Relaxed structures from a DFT study of the aqueous equilibrium [Pt(NH3)(H2O)3]²⁺ ⇌ [Pt(NH3)(OH)(H2O)2]⁺ + H⁺

They can include metastable forms and fragments. Learned potentials proposed many of the starting structures.

A dissolved species (9 H, 1 N, 3 O and 1 Pt atoms, charge +2, singlet), relaxed in B3LYP-D4 in a continuum of water:
14
pbc="F F F"
Pt 0.034 -0.036 0.068
N -0.632 1.827 -0.352
H -0.003 2.54 0.037
H -0.69 1.989 -1.364
H -1.566 1.997 0.04
O -0.631 0.184 1.989
O 0.721 -1.944 0.551
O 0.695 -0.187 -1.86
H -1.587 0.007 2.076
H -0.188 -0.428 2.608
H 0.127 -2.648 0.232
H 1.598 -2.144 0.175
H 1.667 -0.119 -1.925
H 0.455 -1.038 -2.273

A dissolved species (9 H, 1 N, 3 O and 1 Pt atoms, charge +2, singlet), relaxed in B3LYP-D4 in a continuum of water:
14
pbc="F F F"
Pt 0.061 -0.061 0
N -1.745 0.103 0.896
H -1.767 -0.415 1.783
H -2.497 -0.27 0.304
H -1.976 1.081 1.105
O 1.917 -0.282 -0.924
O -0.304 -2.051 -0.297
O 0.37 1.928 0.351
H 2.643 0.157 -0.442
H 1.932 0.091 -1.825
H -0.865 -2.209 -1.08
H 0.513 -2.565 -0.445
H 0.654 2.411 -0.448
H 1.063 2.08 1.022

A dissolved species with 12 outer waters (33 H, 1 N, 15 O and 1 Pt atoms, charge +2, singlet), relaxed in B3LYP-D4 in a continuum of water:
50
pbc="F F F"
Pt -0.035 0.735 1.122
N -0.217 2.553 0.226
H 0.665 3.072 0.271
H -0.476 2.461 -0.771
H -0.941 3.131 0.668
O -1.312 1.339 2.594
O 0.155 -1.117 2.051
O 1.266 0.166 -0.35
H -2.059 1.913 2.225
H -1.728 0.551 3.053
H 0.21 -1.879 1.4
H 1.018 -1.129 2.574
H 2.116 -0.226 0.029
H 0.828 -0.546 -0.919
O 1.197 -0.908 -4.204
H 1.995 -1.414 -4.422
H 1.523 -0.056 -3.831
O -0.93 2.105 -2.608
H 0.008 1.945 -2.868
H -1.288 2.747 -3.238
O 0.004 -1.581 -1.863
H 0.403 -1.455 -2.762
H -0.877 -1.148 -1.878
O 3.105 -3.471 0.171
H 3.427 -4.043 0.884
H 2.122 -3.475 0.258
O -3.062 2.901 1.469
H -3.686 3.351 2.06
H -3.618 2.4 0.815
O 0.373 -3.116 0.318
H -0.247 -3.854 0.417
H 0.181 -2.702 -0.56
O -2.076 -0.934 3.716
H -2.889 -1.327 3.362
H -1.347 -1.329 3.192
O -4.451 1.411 -0.329
H -4.884 1.924 -1.028
H -3.744 0.897 -0.786
O 1.719 1.44 -2.837
H 2.429 2.09 -2.946
H 1.751 1.152 -1.9
O -2.253 0.047 -1.368
H -1.819 0.097 -0.493
H -1.833 0.787 -1.872
O 3.444 -0.863 0.679
H 4.29 -0.517 0.355
H 3.433 -1.838 0.466
O 2.494 -1.084 3.243
H 3.003 -0.905 2.417
H 2.613 -0.297 3.797

A dissolved species (8 H, 1 N, 3 O and 1 Pt atoms, charge +1, singlet), relaxed in B3LYP-D4 in a continuum of water:
13
pbc="F F F"
Pt 0.126 -0.102 0.27
N -1.666 0.567 -0.388
H -2.243 -0.188 -0.774
H -2.196 0.996 0.379
H -1.563 1.277 -1.123
O 1.956 -0.813 1.002
O 0.569 -0.996 -1.589
O -0.228 0.655 2.065
H -0.087 -1.665 -1.854
H -0.109 1.616 1.995
H 2.715 -0.547 0.452
H 2.128 -0.445 1.888
H 0.6 -0.356 -2.322

A dissolved species (8 H, 1 N, 3 O and 1 Pt atoms, charge +1, singlet), relaxed in B3LYP-D4 in a continuum of water:
13
pbc="F F F"
Pt 0.068 0.167 -0.165
N -1.247 0.72 1.268
H -1.811 -0.073 1.596
H -1.896 1.43 0.909
H -0.777 1.119 2.089
O 1.434 -0.352 -1.666
O 1.147 -0.939 1.277
O -0.897 1.268 -1.498
H 1.182 0.085 -2.501
H 1.436 -1.307 -1.862
H 2.103 -0.959 1.097
H 0.867 -1.872 1.31
H -1.61 0.714 -1.853

A dissolved species with 12 outer waters (32 H, 1 N, 15 O and 1 Pt atoms, charge +1, singlet), relaxed in B3LYP-D4 in a continuum of water:
49
pbc="F F F"
Pt 0.293 -0.752 0.23
N -1.626 -0.246 -0.229
H -2.256 -1.033 -0.018
H -1.952 0.568 0.298
H -1.727 -0.022 -1.223
O 2.24 -1.292 0.706
O 0.522 -1.613 -1.643
O 0.113 -0.007 2.087
H -0.234 -2.254 -1.796
H -0.419 0.816 2.069
H 2.852 -1.347 -0.09
H 2.615 -0.593 1.316
H 0.495 -0.908 -2.345
O 2.705 0.713 2.402
H 2.819 1.5 1.817
H 1.723 0.581 2.451
O -3.641 0.439 2.711
H -3.066 -0.357 2.831
H -4.208 0.228 1.954
O -1.677 2.216 2.089
H -1.597 2.872 2.798
H -2.456 1.65 2.331
O -1.434 3.339 -0.4
H -2.177 3.059 -0.955
H -1.608 2.94 0.488
O -2.74 -2.869 0.693
H -3.667 -3.109 0.837
H -2.408 -2.531 1.56
O 0.715 0.486 -3.291
H 0.707 1.226 -2.633
H 0.094 0.73 -3.995
O -1.822 -1.614 2.948
H -1.022 -1.054 2.709
H -1.632 -2.02 3.807
O -1.459 -3.359 -1.725
H -2.13 -3.227 -2.412
H -1.932 -3.219 -0.871
O 0.906 2.147 -1.128
H 0.061 2.619 -0.907
H 0.824 1.299 -0.633
O 3.95 -1.478 -1.288
H 3.738 -0.981 -2.121
H 4.036 -2.405 -1.56
O 3.408 -0.035 -3.532
H 3.607 -0.516 -4.35
H 2.44 0.147 -3.567
O 2.976 2.844 0.61
H 2.81 3.714 1.003
H 2.241 2.709 -0.034
